Relaxed structures from a DFT study of these cases:
- interstitial Cl in HfSi2 (Cmcm)
- off-center Cl on Hf's site in HfSi2 (Cmcm)
- Cl on Si's site in HfSi2 (Cmcm)

They can include metastable forms and reference structures, such as a clean host or a free molecule. Learned potentials proposed many of the starting structures, and made any amorphous part.

A periodic cell (ClHf72Si143), relaxed in r2SCAN:
216
Lattice="-10.9708 0 10.9216 -10.9708 0 -10.9216 0 -14.5954 10.9216" pbc="T T T"
Hf -10.974 -1.569 -8.169
Si -10.969 -3.661 -6.359
Si -12.799 -0.785 -6.351
Si -9.141 -0.775 -6.364
Hf -7.311 -1.542 -4.551
Si -10.965 -6.514 -4.55
Si -12.799 -3.646 -4.545
Si -9.138 -3.645 -4.548
Hf -14.63 -1.544 -4.542
Hf -10.969 -1.544 -4.542
Si -10.964 -8.062 -2.733
Hf -12.799 -5.75 -2.728
Hf -9.137 -5.749 -2.729
Si -14.631 -3.653 -2.726
Si -10.968 -3.653 -2.726
Si -7.306 -3.653 -2.729
Si -16.465 -0.77 -2.728
Si -12.799 -0.776 -2.726
Si -9.133 -0.77 -2.728
Si -5.473 -0.792 -2.735
Si -10.945 -10.871 -0.91
Hf -12.799 -8.803 -0.91
Hf -9.134 -8.819 -0.91
Si -14.633 -6.51 -0.91
Si -10.966 -6.51 -0.91
Si -7.308 -6.518 -0.91
Si -5.474 -3.651 -0.91
Si -16.462 -3.642 -0.91
Si -12.799 -3.642 -0.91
Si -9.136 -3.642 -0.91
Hf -3.664 -1.599 -0.91
Hf -18.299 -1.543 -0.91
Hf -14.632 -1.541 -0.91
Hf -10.966 -1.541 -0.91
Hf -7.3 -1.543 -0.91
Hf -10.977 -12.994 0.926
Si -12.799 -10.872 0.946
Si -9.144 -10.936 0.918
Si -14.634 -8.062 0.913
Si -10.964 -8.062 0.913
Si -7.309 -8.068 0.912
Hf -5.483 -5.761 0.912
Hf -16.462 -5.749 0.909
Hf -12.799 -5.75 0.907
Hf -9.137 -5.749 0.909
Si -18.292 -3.653 0.909
Si -14.631 -3.653 0.906
Si -10.968 -3.653 0.906
Si -7.306 -3.653 0.909
Si -3.65 -3.67 0.919
Si -1.828 -0.916 0.941
Si -20.125 -0.792 0.914
Si -16.465 -0.77 0.908
Si -12.799 -0.776 0.906
Si -9.133 -0.77 0.908
Si -5.473 -0.792 0.914
Si -12.799 -13.895 2.689
Si -9.144 -13.834 2.73
Si -14.632 -10.925 2.735
Si -10.967 -10.925 2.735
Si -7.314 -10.942 2.731
Hf -16.463 -8.831 2.736
Hf -12.799 -8.812 2.741
Hf -9.136 -8.831 2.736
Hf -5.487 -8.846 2.731
Si -18.287 -6.519 2.731
Si -14.634 -6.514 2.73
Si -10.965 -6.514 2.73
Si -7.312 -6.519 2.731
Si -3.658 -6.524 2.732
Si -20.111 -3.652 2.733
Si -5.488 -3.652 2.733
Si -1.828 -3.668 2.745
Si -16.461 -3.645 2.727
Si -12.799 -3.646 2.725
Si -9.138 -3.645 2.727
Hf -18.287 -1.542 2.731
Hf -14.63 -1.544 2.721
Hf -10.969 -1.544 2.721
Hf -7.311 -1.542 2.731
Hf -3.654 -1.569 2.753
Hf -14.619 -13.053 4.526
Hf -10.979 -13.053 4.526
Si -12.799 -10.946 4.547
Si -3.662 -8.07 4.549
Hf -16.459 -5.754 4.548
Hf -12.799 -5.762 4.541
Hf -9.139 -5.754 4.548
Si -14.629 -3.661 4.539
Si -10.969 -3.661 4.539
Si -16.457 -0.775 4.544
Si -12.799 -0.785 4.531
Si -9.141 -0.775 4.544
Hf -7.314 -13.055 4.551
Si -16.457 -10.95 4.551
Si -9.141 -10.95 4.551
Si -5.486 -10.95 4.55
Si -18.285 -8.069 4.551
Si -14.633 -8.07 4.552
Si -10.965 -8.07 4.552
Si -7.314 -8.069 4.551
Hf -20.11 -5.754 4.553
Hf -5.488 -5.754 4.553
Hf -1.828 -5.762 4.561
Si -18.285 -3.653 4.551
Si -7.314 -3.653 4.551
Si -3.658 -3.661 4.563
Si -5.487 -0.775 4.558
Hf -14.625 -1.569 6.349
Hf -10.974 -1.569 6.349
Si -16.458 -13.817 6.371
Si -12.799 -13.826 6.369
Si -9.14 -13.817 6.371
Si -5.483 -13.834 6.372
Si -18.285 -10.942 6.37
Si -14.626 -10.946 6.367
Si -10.972 -10.946 6.367
Si -7.314 -10.942 6.37
Si -3.661 -10.925 6.367
Hf -20.106 -8.831 6.366
Hf -16.457 -8.846 6.371
Hf -12.799 -8.844 6.372
Hf -9.141 -8.846 6.371
Hf -5.492 -8.831 6.366
Hf -1.828 -8.812 6.36
Si -18.282 -6.519 6.371
Si -14.629 -6.524 6.369
Si -10.97 -6.524 6.369
Si -7.316 -6.519 6.371
Si -3.663 -6.514 6.372
Si -16.459 -3.652 6.369
Si -12.799 -3.668 6.357
Si -9.14 -3.652 6.369
Si -5.49 -3.645 6.374
Hf -7.316 -1.542 6.37
Hf -18.307 -13.05 8.196
Hf -14.629 -13.055 8.189
Hf -10.969 -13.055 8.189
Hf -7.291 -13.05 8.196
Hf -3.651 -12.994 8.175
Si -16.46 -10.954 8.191
Si -12.799 -10.954 8.189
Si -9.138 -10.954 8.191
Si -20.114 -10.936 8.183
Si -5.484 -10.936 8.183
Si -1.828 -10.872 8.155
Si -18.279 -8.068 8.19
Si -14.628 -8.079 8.189
Si -10.97 -8.079 8.189
Si -7.319 -8.068 8.19
Si -3.664 -8.062 8.189
Hf -16.454 -5.761 8.189
Hf -12.799 -5.774 8.186
Hf -9.144 -5.761 8.189
Hf -5.491 -5.749 8.193
Si -14.62 -3.67 8.182
Si -10.978 -3.67 8.182
Si -7.321 -3.653 8.193
Si -12.799 -0.916 8.161
Si -9.154 -0.792 8.187
Si -20.165 -13.834 10.012
Si -16.468 -13.818 10.012
Si -12.799 -13.82 10.012
Si -9.13 -13.818 10.012
Si -5.433 -13.834 10.012
Cl -1.828 -13.336 10.012
Si -18.287 -10.938 10.012
Si -14.628 -10.947 10.012
Si -10.97 -10.947 10.012
Si -7.311 -10.938 10.012
Si -3.683 -10.871 10.012
Hf -16.455 -8.845 10.012
Hf -12.799 -8.847 10.012
Hf -9.144 -8.845 10.012
Hf -5.494 -8.819 10.012
Si -14.627 -6.531 10.012
Si -10.971 -6.531 10.012
Si -7.319 -6.518 10.012
Si -12.799 -3.682 10.012
Si -9.154 -3.651 10.012
Hf -10.964 -1.599 10.012
Hf -18.307 -13.05 11.827
Hf -14.629 -13.055 11.834
Hf -10.969 -13.055 11.834
Hf -7.291 -13.05 11.827
Hf -3.651 -12.994 11.848
Si -16.46 -10.954 11.832
Si -12.799 -10.954 11.834
Si -9.138 -10.954 11.832
Si -5.484 -10.936 11.84
Si -14.628 -8.079 11.834
Si -10.97 -8.079 11.834
Si -7.319 -8.068 11.833
Hf -12.799 -5.774 11.837
Hf -9.144 -5.761 11.834
Si -10.978 -3.67 11.841
Si -16.458 -13.817 13.652
Si -12.799 -13.826 13.654
Si -9.14 -13.817 13.652
Si -5.483 -13.834 13.651
Si -14.626 -10.946 13.656
Si -10.972 -10.946 13.656
Si -7.314 -10.942 13.653
Hf -12.799 -8.844 13.651
Hf -9.141 -8.846 13.652
Si -10.97 -6.524 13.654
Hf -14.619 -13.053 15.497
Hf -10.979 -13.053 15.497
Hf -7.314 -13.055 15.472
Si -9.141 -10.95 15.472
Si -12.799 -10.946 15.477
Si -10.965 -8.07 15.471
Si -12.799 -13.895 17.334
Si -9.144 -13.834 17.293
Si -10.967 -10.925 17.288
Hf -10.977 -12.994 19.097
